Relaxed structures from a DFT study of these cases:
- a Si dangling bond (backed by three Si, a model of the Pb1 centre) with added S near the interface of SiO2 on Si(001)
- a Si dangling bond (backed by three Si, a model of the Pb1 centre) near the interface of SiO2 on Si(001)

They can include metastable forms and reference structures, such as a clean host or a free molecule. Learned potentials proposed many of the starting structures, and made any amorphous part.

A periodic cell (H5O86SSi166, charge +2, net moment 1 μB), relaxed in r2SCAN:
258
Lattice="12.1738 0 0 0 12.1738 0 -0.3008 0.1299 29.8115" pbc="T T T"
O 0.963 8.311 0.004
O 5.967 6.092 0.109
Si 9.593 11.294 0.083
O 3.777 1.491 0.214
Si 2.451 8.956 0.38
Si 2.241 0.958 0.525
O 10.632 10.138 0.471
Si 4.462 5.593 0.619
Si 11.735 7.658 0.632
Si 5.242 2.058 0.676
Si 11.917 3.916 0.721
Si 7.467 6.596 0.656
Si 7.449 10.454 0.784
O 10.072 0.387 0.938
Si 9.571 3.316 0.882
Si 2.313 10.994 1.659
Si 3.508 7.364 1.818
Si 5.918 0.127 1.891
Si 10.985 9.423 1.94
Si 1.101 2.441 1.953
Si 8.414 4.966 2.049
Si 12.112 5.858 1.988
Si 7.253 8.504 2.04
Si 4.788 3.811 2.09
Si 9.726 1.412 2.175
Si 0.552 10.41 3.19
Si 4.098 11.531 3.197
Si 7.858 0.582 3.301
Si 2.905 3.135 3.321
Si 1.772 6.636 3.262
Si 5.302 7.988 3.264
Si 6.642 4.274 3.407
Si 10.261 5.54 3.391
Si 9.116 9.066 3.352
Si 11.597 1.785 3.474
Si 3.521 1.218 4.584
Si 1.143 8.535 4.562
Si 7.183 2.396 4.696
Si 10.877 3.669 4.705
Si 2.358 4.91 4.731
Si 5.995 6.158 4.66
Si 4.747 9.782 4.655
Si 8.447 10.92 4.658
Si -0.049 12.099 4.732
Si 9.685 7.313 4.784
Si 1.765 0.599 6.041
Si 5.337 1.802 6.005
Si 9.043 3.016 6.031
Si 4.199 5.509 6.049
Si 11.542 7.956 6.039
Si 2.932 9.133 5.999
Si 6.598 10.351 6.013
Si 10.255 11.546 6.044
Si 0.52 4.296 6.06
Si 7.808 6.723 6.06
Si 9.659 1.211 7.396
Si 1.135 2.444 7.382
Si 4.785 3.649 7.374
Si 8.413 4.86 7.383
Si -0.071 6.118 7.409
Si 3.568 7.33 7.396
Si 7.205 8.543 7.414
Si 10.873 9.743 7.419
Si 2.356 10.951 7.393
Si 5.986 12.176 7.38
Si 7.816 0.622 8.737
Si 11.482 1.845 8.746
Si 2.963 3.056 8.738
Si 10.258 5.487 8.734
Si 6.6 4.251 8.756
Si 1.756 6.704 8.762
Si 5.39 7.922 8.776
Si 9.038 9.13 8.775
Si 0.521 10.382 8.762
Si 4.17 11.559 8.754
Si 3.56 1.229 10.1
Si 7.229 2.442 10.118
Si 10.889 3.675 10.11
Si 2.375 4.874 10.115
Si 5.986 6.073 10.132
Si 9.624 7.277 10.121
Si 1.117 8.532 10.092
Si 4.782 9.751 10.121
Si 8.429 10.983 10.103
Si -0.084 12.214 10.118
Si 2.938 9.124 11.449
Si 1.735 0.648 11.484
Si 5.387 1.833 11.452
Si 9.058 3.086 11.471
Si 0.568 4.256 11.473
Si 4.173 5.474 11.525
Si 7.813 6.66 11.514
Si 11.468 7.903 11.451
Si 6.601 10.385 11.47
Si 10.246 11.616 11.458
Si 9.673 1.284 12.83
Si -0.036 6.085 12.802
Si 3.529 7.329 12.849
Si 7.178 8.532 12.785
Si 10.821 9.749 12.754
Si 2.324 10.949 12.771
Si 5.99 12.213 12.835
Si 1.181 2.467 12.899
Si 4.803 3.622 12.859
Si 8.439 4.846 12.921
Si 8.983 9.189 14.126
Si 0.478 10.314 14.095
Si 4.125 11.543 14.14
Si 7.819 0.738 14.168
Si 11.488 1.894 14.218
Si 10.359 5.492 14.194
Si 5.367 7.966 14.18
Si 3.046 2.998 14.297
Si 6.581 4.208 14.292
Si 1.734 6.676 14.259
Si 9.719 7.389 15.422
Si 8.354 11.053 15.439
Si -0.114 12.144 15.425
Si 5.969 6.146 15.493
Si 1.037 8.529 15.546
Si 3.584 1.089 15.641
Si 10.924 3.701 15.649
Si 2.508 4.877 15.612
Si 4.762 9.774 15.552
Si 7.145 2.376 15.764
Si 7.944 6.582 16.671
Si 10.262 11.437 16.735
Si 1.76 0.097 16.821
Si 2.812 9.341 16.837
Si 6.427 10.924 16.798
Si 8.888 3.539 16.904
Si 0.681 4.324 16.947
Si 11.236 8.456 16.909
Si 5.529 1.043 17.02
Si 4.309 5.559 17.04
O 8.288 5.054 17.128
O 10.725 9.953 17.253
O 2.302 10.809 17.327
O 0.405 5.789 17.6
H 4.798 4.327 17.727
H 10.015 0.145 17.904
O 7.844 7.623 17.913
O 1.248 0.766 18.209
O 1.03 3.351 18.206
O 3.052 8.403 18.165
O 6.886 10.155 18.182
O 9.231 3.094 18.439
O 11.334 7.838 18.408
Si 4.135 7.291 18.674
Si 7.023 8.671 18.828
Si 11.711 6.336 18.854
O 10.374 5.455 18.972
O 5.528 8.075 18.951
Si 1.575 2.092 19.063
Si 4.596 1.347 19.224
O 3.187 2.192 19.233
Si 9.669 4.146 19.607
O 4.315 12.019 19.806
O 3.707 6.718 20.148
O 5.609 2.144 20.203
O 0.419 6.329 20.183
O 7.826 8.801 20.215
O 8.394 4.65 20.428
O 0.785 1.978 20.466
O 10.765 3.424 20.507
H 2.12 11.014 20.597
O 6.057 5.724 20.795
O 10.582 0.872 21.114
O 7.993 1.477 21.058
H 2.413 7.955 21.122
O 8.706 11.145 21.093
Si 3.452 11.393 21.062
Si 11.529 2.193 21.193
Si 4.699 6.358 21.407
Si 6.551 2.037 21.517
Si 7.263 4.933 21.524
Si 8.118 9.704 21.53
Si 9.1 0.439 21.622
Si 0.539 6.928 21.679
O 4.199 10.1 21.682
O 1.726 8.014 21.794
O 6.732 3.525 22.125
O 11.325 7.648 22.068
O 3.348 0.361 22.207
O 5.062 7.707 22.207
O 3.994 5.247 22.338
O 6.719 9.833 22.316
O 9.199 9.046 22.512
O 5.864 1.081 22.641
O 0.764 5.645 22.64
Si 5.234 9.268 22.591
O 11.757 2.635 22.73
O 7.775 5.857 22.753
O 9.017 0.521 23.238
Si 4.338 1.142 23.213
O 3.896 2.689 23.181
O 9.963 4.578 23.2
Si 10.389 8.245 23.225
Si 3.868 4.235 23.595
Si 8.951 5.663 23.848
Si 10.98 3.504 23.855
O 9.731 7.049 24.108
Si 1.057 5.289 24.18
O 11.267 9.166 24.235
O 4.986 9.445 24.193
O 2.449 4.504 24.311
O 11.291 0.24 24.441
Si 9.835 0.925 24.56
O 4.245 0.455 24.686
O 10.062 2.514 24.743
O -0.105 4.302 24.745
O 5.039 4.519 24.687
O 1.098 6.66 25.021
O 1.689 12.004 24.956
O 4.797 7.066 25.126
O 8.372 5.126 25.251
Si 5.426 8.519 25.45
O 7.053 8.509 25.629
Si 0.21 12.168 25.591
Si 3.077 0.111 25.753
Si 11.165 9.394 25.842
O 9.05 0.405 25.855
Si 4.937 5.636 25.854
O 9.573 9.439 26.133
O -0.26 10.771 26.304
Si 1.097 7.383 26.459
O 2.247 8.525 26.459
O 0.299 1.333 26.55
O 11.851 8.152 26.647
Si 8.057 9.281 26.642
O 2.9 1.403 26.73
Si 7.737 5.106 26.722
O 3.291 11.016 26.731
O 3.672 5.27 26.774
O 6.269 5.773 26.753
O 4.803 8.985 26.878
O 7.437 10.762 26.886
O 7.454 3.589 27.187
Si 3.298 9.48 27.223
Si 8.29 12.107 27.168
Si 1.542 1.942 27.435
O 1.737 3.562 27.613
O 1.372 6.226 27.586
O 7.32 1.072 27.748
O 8.727 5.909 27.737
Si 2.46 5.022 27.796
O 8.146 8.508 28.069
O 9.377 11.739 28.325
Si 7.298 2.545 28.389
Si 8.732 7.165 28.78
O 2.98 9.361 28.813
O 1.25 1.227 28.872
H -0.15 4.276 29.126
O 5.906 2.639 29.246
O 8.566 2.822 29.348
O 3.141 5.169 29.273
O 10.251 7.433 29.34
S 5.467 11.412 29.719

A periodic cell (H5O86SSi166, charge +3), relaxed in r2SCAN:
258
Lattice="12.1738 0 0 0 12.1738 0 -0.3008 0.1299 29.8115" pbc="T T T"
O 0.963 8.31 0.009
O 5.965 6.089 0.111
Si 9.602 11.292 0.074
O 3.777 1.494 0.22
Si 2.451 8.956 0.371
Si 2.241 0.965 0.516
O 10.633 10.129 0.468
Si 4.459 5.594 0.611
Si 7.469 6.593 0.648
Si 11.733 7.654 0.626
Si 5.244 2.062 0.669
Si 11.913 3.917 0.716
Si 7.453 10.449 0.765
O 10.081 0.374 0.946
Si 9.567 3.312 0.879
Si 2.314 10.996 1.663
Si 3.509 7.366 1.821
Si 5.92 0.13 1.89
Si 10.982 9.421 1.939
Si 1.097 2.446 1.956
Si 8.413 4.963 2.046
Si 12.112 5.856 1.995
Si 7.255 8.505 2.032
Si 4.786 3.813 2.091
Si 9.727 1.407 2.172
Si 0.552 10.407 3.186
Si 4.099 11.533 3.195
Si 7.856 0.579 3.296
Si 2.905 3.135 3.32
Si 1.773 6.638 3.26
Si 5.305 7.99 3.26
Si 9.114 9.063 3.349
Si 6.641 4.272 3.405
Si 10.258 5.538 3.391
Si 11.594 1.786 3.475
Si 3.524 1.218 4.587
Si 1.144 8.536 4.567
Si 7.185 2.393 4.695
Si 10.874 3.669 4.71
Si 2.355 4.908 4.734
Si 5.993 6.157 4.66
Si 4.75 9.783 4.654
Si 8.448 10.92 4.658
Si -0.048 12.099 4.732
Si 9.684 7.313 4.785
Si 1.765 0.597 6.04
Si 5.338 1.802 6.005
Si 9.04 3.016 6.033
Si 4.2 5.507 6.047
Si 11.541 7.955 6.038
Si 2.936 9.135 5.999
Si 6.599 10.351 6.011
Si 10.255 11.546 6.042
Si 0.518 4.296 6.062
Si 7.808 6.722 6.06
Si 9.66 1.211 7.398
Si 1.135 2.442 7.383
Si 4.785 3.647 7.376
Si 8.411 4.86 7.385
Si -0.074 6.119 7.411
Si 3.569 7.329 7.396
Si 7.205 8.543 7.414
Si 10.875 9.743 7.418
Si 2.359 10.951 7.396
Si 5.988 12.177 7.382
Si 7.814 0.623 8.738
Si 11.481 1.845 8.747
Si 2.964 3.053 8.739
Si 10.258 5.486 8.735
Si 6.601 4.251 8.757
Si 1.757 6.703 8.761
Si 5.391 7.92 8.776
Si 9.037 9.131 8.774
Si 0.521 10.383 8.761
Si 4.17 11.561 8.755
Si 3.561 1.228 10.104
Si 7.228 2.442 10.12
Si 10.888 3.674 10.112
Si 2.373 4.871 10.113
Si 5.985 6.072 10.132
Si 9.623 7.278 10.118
Si 1.119 8.532 10.088
Si 4.783 9.751 10.121
Si 8.43 10.984 10.102
Si -0.082 12.215 10.118
Si 11.468 7.903 11.448
Si 1.732 0.649 11.486
Si 5.388 1.834 11.454
Si 9.059 3.084 11.472
Si 0.57 4.254 11.473
Si 4.176 5.471 11.524
Si 7.815 6.66 11.515
Si 2.935 9.124 11.45
Si 6.599 10.388 11.471
Si 10.244 11.619 11.457
Si 10.822 9.751 12.745
Si 9.674 1.284 12.832
Si -0.035 6.087 12.796
Si 3.53 7.325 12.843
Si 7.177 8.533 12.781
Si 2.324 10.95 12.771
Si 5.99 12.215 12.838
Si 1.181 2.466 12.902
Si 4.801 3.621 12.861
Si 8.439 4.845 12.919
Si 8.983 9.194 14.127
Si 0.471 10.316 14.099
Si 4.121 11.544 14.141
Si 7.818 0.739 14.17
Si 11.488 1.895 14.219
Si 10.364 5.489 14.196
Si 5.367 7.966 14.184
Si 3.048 2.996 14.3
Si 6.585 4.206 14.294
Si 1.735 6.672 14.261
Si 9.721 7.39 15.411
Si 8.351 11.052 15.439
Si -0.118 12.147 15.428
Si 5.968 6.142 15.489
Si 1.034 8.527 15.537
Si 4.76 9.775 15.548
Si 3.585 1.088 15.645
Si 2.512 4.877 15.614
Si 10.926 3.701 15.652
Si 7.143 2.376 15.767
Si 7.946 6.584 16.676
Si 10.257 11.441 16.741
Si 1.757 0.1 16.826
Si 2.808 9.34 16.845
Si 6.423 10.928 16.805
Si 8.889 3.539 16.908
Si 11.232 8.457 16.919
Si 5.528 1.046 17.029
Si 0.683 4.327 16.956
Si 4.313 5.557 17.046
O 8.29 5.056 17.118
O 10.726 9.955 17.248
O 2.297 10.807 17.323
O 0.403 5.796 17.598
H 4.802 4.318 17.721
H 10.009 0.145 17.913
O 7.844 7.629 17.909
O 1.246 0.771 18.209
O 1.03 3.354 18.21
O 3.051 8.397 18.162
O 6.886 10.157 18.181
O 9.225 3.094 18.44
O 11.326 7.836 18.41
Si 4.136 7.29 18.682
Si 7.023 8.674 18.834
Si 11.709 6.333 18.859
O 5.528 8.078 18.944
O 10.373 5.449 18.962
Si 1.575 2.094 19.07
Si 4.594 1.347 19.236
O 3.188 2.195 19.229
Si 9.67 4.144 19.612
O 4.308 12.017 19.804
O 5.609 2.144 20.206
O 0.418 6.328 20.184
O 3.709 6.717 20.152
O 7.829 8.801 20.215
O 8.395 4.653 20.427
O 0.788 1.977 20.471
O 10.773 3.423 20.5
H 2.117 11.013 20.602
O 6.057 5.722 20.793
O 10.582 0.872 21.109
O 7.994 1.479 21.054
H 2.418 7.954 21.133
O 8.705 11.147 21.085
Si 3.449 11.389 21.067
Si 11.529 2.191 21.196
Si 4.701 6.356 21.414
Si 6.554 2.037 21.521
Si 7.264 4.935 21.525
Si 8.12 9.707 21.532
Si 9.1 0.439 21.619
Si 0.538 6.928 21.683
O 4.199 10.094 21.678
O 1.722 8.018 21.794
O 6.734 3.526 22.125
O 11.322 7.646 22.067
O 3.353 0.359 22.209
O 5.066 7.706 22.207
O 3.995 5.246 22.342
O 6.719 9.834 22.313
O 9.201 9.051 22.512
O 5.868 1.08 22.643
O 0.766 5.644 22.64
Si 5.235 9.268 22.591
O 11.753 2.635 22.731
O 7.775 5.862 22.75
O 9.016 0.519 23.234
Si 4.342 1.141 23.215
O 3.898 2.688 23.18
O 9.963 4.581 23.197
Si 10.389 8.247 23.226
Si 3.867 4.232 23.599
Si 8.951 5.667 23.845
Si 10.976 3.506 23.855
O 9.73 7.053 24.109
Si 1.056 5.286 24.18
O 11.269 9.167 24.235
O 4.988 9.446 24.193
O 2.448 4.501 24.314
O 11.288 0.242 24.441
Si 9.832 0.926 24.556
O 4.248 0.455 24.689
O 10.056 2.515 24.74
O -0.108 4.302 24.746
O 5.037 4.516 24.692
O 1.098 6.657 25.023
O 1.689 12.009 24.954
O 4.803 7.066 25.126
O 8.371 5.126 25.247
Si 5.428 8.52 25.448
O 7.055 8.51 25.631
Si 0.209 12.17 25.588
Si 3.077 0.114 25.752
O 9.043 0.406 25.85
Si 11.168 9.397 25.841
Si 4.938 5.635 25.855
O 9.576 9.442 26.134
O -0.258 10.773 26.304
O 0.296 1.335 26.549
Si 1.095 7.384 26.457
O 2.247 8.525 26.459
O 11.851 8.155 26.649
Si 8.06 9.281 26.641
O 2.9 1.405 26.732
Si 7.738 5.101 26.716
O 3.288 11.019 26.734
O 3.673 5.277 26.778
O 6.27 5.766 26.758
O 4.804 8.987 26.877
O 7.439 10.76 26.897
O 7.461 3.583 27.181
Si 3.299 9.482 27.217
Si 8.292 12.106 27.165
Si 1.539 1.947 27.427
O 1.734 3.566 27.612
O 1.369 6.23 27.59
O 8.73 5.901 27.736
O 7.319 1.065 27.756
Si 2.457 5.026 27.792
O 8.151 8.505 28.07
O 9.387 11.746 28.32
Si 7.299 2.542 28.383
Si 8.734 7.159 28.771
O 2.982 9.362 28.812
O 1.248 1.236 28.871
H -0.146 4.278 29.124
O 5.907 2.644 29.243
O 8.564 2.817 29.349
O 3.135 5.17 29.275
O 10.252 7.422 29.341
S 5.466 11.417 29.721

A periodic cell (H5O86SSi166, charge +1), relaxed in r2SCAN:
258
Lattice="12.1738 0 0 0 12.1738 0 -0.3008 0.1299 29.8115" pbc="T T T"
O 0.94 8.325 0.018
O 5.96 6.056 0.071
Si 9.324 11.292 0.135
Si 5.415 1.047 0.208
O 3.844 1.496 0.358
Si 2.452 8.915 0.368
O 10.349 10.094 0.48
Si 2.29 0.935 0.555
Si 4.479 5.535 0.58
Si 7.439 6.642 0.64
Si 11.695 7.691 0.637
Si 11.907 3.918 0.706
Si 7.061 10.727 0.743
Si 9.555 3.291 0.856
O 9.889 0.313 1.061
Si 2.356 10.967 1.673
Si 3.504 7.309 1.839
Si 1.091 2.436 1.942
Si 7.133 8.626 1.878
Si 10.876 9.452 1.918
Si 8.408 4.983 1.995
Si 12.077 5.871 1.975
Si 6.158 0.138 2.21
Si 9.673 1.436 2.233
Si 4.749 3.874 2.197
Si 0.512 10.425 3.144
Si 5.303 8.013 3.235
Si 4.151 11.548 3.212
Si 2.883 3.113 3.33
Si 1.735 6.635 3.257
Si 8.991 9.127 3.302
Si 6.676 4.256 3.4
Si 10.227 5.561 3.381
Si 11.581 1.803 3.47
Si 7.888 0.775 3.574
Si 1.106 8.557 4.54
Si 3.533 1.215 4.61
Si 5.958 6.184 4.635
Si 10.861 3.699 4.708
Si 2.345 4.933 4.739
Si 9.617 7.365 4.734
Si 4.734 9.786 4.666
Si 8.445 10.968 4.708
Si 12.123 12.111 4.721
Si 7.215 2.538 4.889
Si 1.756 0.613 6.045
Si 4.188 5.523 6.048
Si 11.494 7.979 6.007
Si 2.904 9.146 5.99
Si 6.583 10.372 6.029
Si 5.32 1.846 6.056
Si 9.085 3.11 6.142
Si 0.505 4.306 6.064
Si 7.791 6.729 6.054
Si 10.271 11.554 6.068
Si 9.666 1.229 7.419
Si 1.122 2.458 7.392
Si 4.76 3.684 7.41
Si 12.085 6.153 7.394
Si 3.549 7.351 7.395
Si 7.186 8.555 7.415
Si 10.876 9.752 7.435
Si 2.345 10.964 7.397
Si 5.976 12.196 7.401
Si 8.426 4.933 7.453
Si 7.815 0.64 8.749
Si 11.481 1.858 8.77
Si 2.938 3.082 8.76
Si 6.59 4.28 8.778
Si 10.27 5.541 8.776
Si 1.735 6.726 8.761
Si 5.376 7.936 8.778
Si 9.033 9.138 8.778
Si 0.522 10.39 8.776
Si 4.158 11.573 8.762
Si -0.085 0.05 10.135
Si 3.547 1.246 10.106
Si 7.222 2.461 10.127
Si 10.883 3.699 10.124
Si 2.353 4.901 10.129
Si 1.115 8.549 10.111
Si 4.773 9.765 10.129
Si 8.422 10.993 10.109
Si 5.973 6.097 10.151
Si 9.63 7.317 10.16
Si 1.734 0.659 11.498
Si 5.38 1.843 11.456
Si 9.049 3.105 11.481
Si 0.553 4.277 11.491
Si 4.154 5.497 11.534
Si 7.804 6.68 11.525
Si 11.471 7.932 11.48
Si 2.939 9.136 11.458
Si 6.599 10.392 11.473
Si 10.246 11.621 11.467
Si 9.668 1.295 12.83
Si -0.046 6.103 12.827
Si 7.176 8.549 12.804
Si 10.822 9.771 12.788
Si 2.322 10.959 12.784
Si 5.984 12.22 12.838
Si 1.174 2.481 12.906
Si 4.793 3.636 12.858
Si 8.432 4.865 12.934
Si 3.519 7.348 12.87
Si 8.979 9.197 14.136
Si 0.49 10.326 14.109
Si 4.132 11.548 14.145
Si 7.818 0.744 14.169
Si 11.483 1.898 14.224
Si 10.345 5.509 14.201
Si 5.361 7.977 14.182
Si 3.04 3.008 14.297
Si 6.564 4.222 14.289
Si 1.725 6.697 14.266
Si 9.711 7.399 15.449
Si 8.359 11.066 15.45
Si -0.109 12.155 15.437
Si 5.961 6.158 15.501
Si 3.584 1.099 15.638
Si 10.913 3.708 15.648
Si 2.498 4.889 15.609
Si 1.038 8.545 15.575
Si 4.763 9.78 15.568
Si 7.14 2.388 15.755
Si 7.93 6.584 16.656
Si 10.268 11.441 16.74
Si 1.769 0.106 16.822
Si 2.817 9.351 16.839
Si 6.431 10.926 16.794
Si 8.878 3.548 16.897
Si 0.676 4.325 16.933
Si 11.237 8.464 16.906
Si 5.533 1.048 17.008
Si 4.293 5.567 17.032
O 8.278 5.058 17.135
O 10.717 9.959 17.271
O 2.311 10.822 17.338
O 0.392 5.791 17.583
H 4.786 4.339 17.726
H 10.021 0.156 17.906
O 7.83 7.621 17.908
O 1.267 0.779 18.214
O 1.04 3.365 18.203
O 3.049 8.418 18.179
O 6.878 10.157 18.187
O 9.219 3.096 18.434
O 11.339 7.845 18.413
Si 4.127 7.295 18.67
Si 11.708 6.34 18.839
Si 7.015 8.669 18.82
O 10.369 5.46 18.971
O 5.521 8.073 18.966
Si 1.593 2.109 19.056
Si 4.609 1.353 19.207
O 3.205 2.209 19.239
Si 9.669 4.147 19.596
O 4.317 12.026 19.794
O 3.705 6.708 20.147
O 5.633 2.129 20.195
O 0.428 6.307 20.164
O 7.828 8.79 20.205
O 8.406 4.646 20.441
O 0.805 1.993 20.463
O 10.77 3.417 20.488
H 2.121 11.028 20.596
O 6.062 5.707 20.793
Si 3.461 11.393 21.046
O 10.607 0.861 21.097
O 8.022 1.465 21.062
H 2.39 7.959 21.127
O 8.73 11.129 21.081
Si 11.541 2.193 21.173
Si 4.704 6.35 21.397
Si 6.574 2.02 21.506
Si 7.266 4.92 21.526
Si 8.127 9.691 21.515
Si 9.13 0.42 21.61
O 4.206 10.086 21.644
Si 0.534 6.89 21.664
O 1.704 7.992 21.801
O 6.742 3.507 22.122
O 11.303 7.578 22.055
O 3.377 0.343 22.212
O 5.078 7.701 22.191
O 4.007 5.237 22.337
O 6.727 9.836 22.299
O 9.2 9.021 22.499
O 5.897 1.057 22.63
O 0.778 5.602 22.616
Si 5.241 9.266 22.563
O 11.756 2.636 22.712
O 7.761 5.836 22.769
O 9.063 0.484 23.231
Si 4.376 1.119 23.21
O 3.937 2.669 23.186
O 9.954 4.562 23.213
Si 10.383 8.207 23.208
Si 3.889 4.217 23.588
Si 10.981 3.488 23.847
Si 8.938 5.642 23.863
O 9.716 7.031 24.114
Si 1.069 5.252 24.157
O 11.287 9.128 24.195
O 4.984 9.454 24.163
O 2.462 4.467 24.297
O 11.387 0.259 24.372
Si 9.91 0.888 24.534
O 4.299 0.427 24.683
O 10.078 2.483 24.734
O -0.095 4.276 24.735
O 5.052 4.515 24.687
O 1.742 12.007 24.912
O 1.106 6.626 24.992
O 4.783 7.07 25.061
O 8.366 5.095 25.268
Si 5.432 8.513 25.406
O 7.061 8.5 25.567
Si 0.264 12.149 25.55
Si 3.121 12.248 25.734
Si 4.939 5.66 25.824
Si 11.189 9.369 25.8
O 9.233 0.303 25.855
O 9.6 9.403 26.092
O -0.226 10.747 26.239
Si 1.107 7.347 26.43
O 2.272 8.468 26.424
O 0.358 1.283 26.554
O 11.873 8.133 26.616
Si 8.072 9.272 26.579
O 2.962 1.353 26.736
Si 7.715 5.145 26.735
O 6.27 5.86 26.713
O 3.264 10.955 26.688
O 3.685 5.291 26.759
O 4.816 8.95 26.846
O 7.477 10.767 26.763
Si 8.331 12.092 27.111
Si 3.309 9.429 27.202
O 7.345 3.675 27.266
Si 1.599 1.907 27.427
O 7.374 1.138 27.51
O 1.779 3.531 27.569
O 1.365 6.188 27.56
O 8.729 5.932 27.73
Si 2.471 5.002 27.768
O 8.134 8.515 28.012
Si 7.303 2.503 28.349
O 9.27 11.771 28.389
Si 8.717 7.198 28.765
O 2.962 9.277 28.785
O 1.343 1.226 28.884
S 5.292 11.431 29.045
H -0.138 4.279 29.116
O 5.925 2.38 29.239
O 8.568 2.764 29.32
O 3.136 5.144 29.252
O 10.239 7.45 29.321
